Relaxed crystal structures

YZrN2 (R-3m), relaxed in r2SCAN:
{"group": "R-3m", "cell": {"a": 3.335, "c": 32.885}, "sites": [["Y", "6c", 0, 0, 0.3764], ["Zr", "6c", 0, 0, 0.1271], ["N", "3a", 0, 0, 0], ["N", "3b", 0, 0, 0.5], ["N", "6c", 0, 0, 0.2447]]}

YZrN2 (R-3m), relaxed in PBEsol:
{"group": "R-3m", "cell": {"a": 3.309, "c": 32.63}, "sites": [["Y", "6c", 0, 0, 0.3764], ["Zr", "6c", 0, 0, 0.127], ["N", "3a", 0, 0, 0], ["N", "3b", 0, 0, 0.5], ["N", "6c", 0, 0, 0.2447]]}

Y4Zr4N7 (P2/m), relaxed in r2SCAN:
{"group": "P2/m", "cell": {"a": 5.783, "b": 3.346, "c": 11.181, "beta": 100.7}, "sites": [["Y", "2m", 0.3807, 0, 0.1286], ["Y", "2n", 0.8782, 0.5, 0.1288], ["Zr", "2m", 0.1397, 0, 0.3748], ["Zr", "2n", 0.623, 0.5, 0.381], ["N", "1a", 0, 0, 0], ["N", "1e", 0.5, 0.5, 0], ["N", "2m", 0.7637, 0, 0.2675], ["N", "2n", 0.2613, 0.5, 0.2631], ["N", "1g", 0.5, 0, 0.5]]}

Y6Zr6N11 (C2/m), relaxed in r2SCAN:
{"group": "C2/m", "cell": {"a": 5.795, "b": 10.038, "c": 11.146, "beta": 99.99}, "sites": [["Y", "4i", 0.3782, 0, 0.1327], ["Y", "8j", 0.3754, 0.3336, 0.1268], ["Zr", "4i", 0.1063, 0, 0.3789], ["Zr", "8j", 0.1369, 0.3229, 0.3789], ["N", "2a", 0, 0, 0], ["N", "4g", 0, 0.3336, 0], ["N", "4i", 0.7562, 0, 0.2653], ["N", "8j", 0.7548, 0.3329, 0.2653], ["N", "4h", 0, 0.1665, 0.5]]}

SmZrN2 (R-3m), relaxed in PBEsol:
{"group": "R-3m", "cell": {"a": 3.349, "c": 33.397}, "sites": [["Sm", "6c", 0, 0, 0.3772], ["Zr", "6c", 0, 0, 0.1277], ["N", "3a", 0, 0, 0], ["N", "3b", 0, 0, 0.5], ["N", "6c", 0, 0, 0.2413]]}

Tb6Zr6N11 (C2/m), relaxed in r2SCAN:
{"group": "C2/m", "cell": {"a": 5.812, "b": 10.065, "c": 11.189, "beta": 99.97}, "sites": [["Tb", "4i", 0.3783, 0, 0.1331], ["Tb", "8j", 0.3754, 0.3336, 0.127], ["Zr", "4i", 0.1055, 0, 0.3791], ["Zr", "8j", 0.1373, 0.3226, 0.3791], ["N", "2a", 0, 0, 0], ["N", "4g", 0, 0.3335, 0], ["N", "4i", 0.7565, 0, 0.2677], ["N", "8j", 0.7557, 0.3331, 0.2677], ["N", "4h", 0, 0.1665, 0.5]]}

Tb6Zr6N11 (C2/m), relaxed in r2SCAN:
{"group": "C2/m", "cell": {"a": 5.813, "b": 10.068, "c": 22.115, "beta": 95.03}, "sites": [["Tb", "2a", 0, 0, 0], ["Tb", "4g", 0, 0.334, 0], ["Tb", "4i", 0.3774, 0, 0.1321], ["Tb", "8j", 0.3764, 0.3333, 0.129], ["Tb", "2d", 0, 0.5, 0.5], ["Tb", "4h", 0, 0.1667, 0.5], ["Zr", "4i", 0.7735, 0, 0.2554], ["Zr", "8j", 0.7414, 0.3227, 0.2554], ["Zr", "4i", 0.1053, 0, 0.3762], ["Zr", "8j", 0.1355, 0.3233, 0.3763], ["N", "4i", 0.689, 0, 0.0662], ["N", "8j", 0.6888, 0.3332, 0.0663], ["N", "4i", 0.0662, 0, 0.1997], ["N", "8j", 0.067, 0.3332, 0.1997], ["N", "8j", 0.4385, 0.3334, 0.3159], ["N", "4i", 0.8097, 0, 0.4322], ["N", "8j", 0.8112, 0.3337, 0.4322]]}

Tb6Zr6N11 (P-31m), relaxed in r2SCAN:
{"group": "P-31m", "cell": {"a": 5.813, "c": 33.046}, "sites": [["Tb", "6k", 0.3328, 0, 0.0435], ["Tb", "2e", 0, 0, 0.1317], ["Tb", "4h", "1/3", "2/3", 0.1296], ["Tb", "2e", 0, 0, 0.3772], ["Tb", "4h", "1/3", "2/3", 0.3774], ["Zr", "6k", 0.6448, 0, 0.2142], ["Zr", "6k", 0.3536, 0, 0.2947], ["Zr", "6k", 0.6471, 0, 0.4598], ["N", "1a", 0, 0, 0], ["N", "2c", "1/3", "2/3", 0], ["N", "6k", 0.6666, 0, 0.0883], ["N", "6k", 0.3334, 0, 0.1772], ["N", "4h", "1/3", "2/3", 0.2545], ["N", "6k", 0.6675, 0, 0.3321], ["N", "6k", 0.3327, 0, 0.4224], ["N", "2d", "1/3", "2/3", 0.5]]}

Tb6Zr6N11 (Cm), relaxed in r2SCAN:
{"group": "Cm", "cell": {"a": 5.786, "b": 10.022, "c": 11.216, "beta": 99.92}, "sites": [["Tb", "2a", 0.3786, 0, 0.1357], ["Tb", "4b", 0.3765, 0.3335, 0.1304], ["Tb", "2a", 0.889, 0, 0.6349], ["Tb", "4b", 0.8726, 0.3278, 0.6349], ["Zr", "2a", 0.1055, 0, 0.3791], ["Zr", "4b", 0.1366, 0.3229, 0.3791], ["Zr", "2a", 0.6259, 0, 0.8806], ["Zr", "4b", 0.6279, 0.3338, 0.8825], ["N", "2a", -0.0008, 0, -0.0037], ["N", "4b", -0.0017, 0.3339, -0.0036], ["N", "2a", 0.7572, 0, 0.2675], ["N", "4b", 0.7549, 0.3326, 0.2673], ["N", "4b", 0.4986, 0.3333, 0.4963], ["N", "2a", 0.2557, 0, 0.7686], ["N", "4b", 0.2563, 0.3332, 0.7687]]}

Tb6Zr6N11 (R-3m), relaxed in r2SCAN:
{"group": "R-3m", "cell": {"a": 3.344, "c": 99.145}, "sites": [["Tb", "6c", 0, 0, 0.3477], ["Tb", "6c", 0, 0, 0.7368], ["Tb", "6c", 0, 0, 0.1259], ["Zr", "6c", 0, 0, 0.0425], ["Zr", "6c", 0, 0, 0.4313], ["Zr", "6c", 0, 0, 0.8197], ["N", "3a", 0, 0, 0], ["N", "6c", 0, 0, 0.6965], ["N", "6c", 0, 0, 0.3884], ["N", "6c", 0, 0, 0.0854], ["N", "6c", 0, 0, 0.7772], ["N", "6c", 0, 0, 0.4742]]}
